Relaxed crystal structures

LaUPt4 (F-43m), relaxed in PBE:
{"group": "F-43m", "cell": {"a": 7.783}, "sites": [["U", "4a", 0, 0, 0], ["Pt", "16e", 0.6254, 0.6254, 0.6254], ["La", "4c", 0.25, 0.25, 0.25]]}

LuUAl4 (F-43m), relaxed in PBE:
{"group": "F-43m", "cell": {"a": 7.794}, "sites": [["U", "4a", 0, 0, 0], ["Al", "16e", 0.6256, 0.6256, 0.6256], ["Lu", "4c", 0.25, 0.25, 0.25]]}

UPt4In (F-43m), relaxed in PBE:
{"group": "F-43m", "cell": {"a": 7.637}, "sites": [["U", "4a", 0, 0, 0], ["Pt", "16e", 0.6246, 0.6246, 0.6246], ["In", "4c", 0.25, 0.25, 0.25]]}

UPtAu4 (F-43m), relaxed in PBE:
{"group": "F-43m", "cell": {"a": 7.732}, "sites": [["U", "4a", 0, 0, 0], ["Au", "16e", 0.6247, 0.6247, 0.6247], ["Pt", "4c", 0.25, 0.25, 0.25]]}

UAu5 (F-43m), relaxed in r2SCAN:
{"group": "F-43m", "cell": {"a": 7.825}, "sites": [["U", "4a", 0, 0, 0], ["Au", "16e", 0.6244, 0.6244, 0.6244], ["Au", "4c", 0.25, 0.25, 0.25]]}
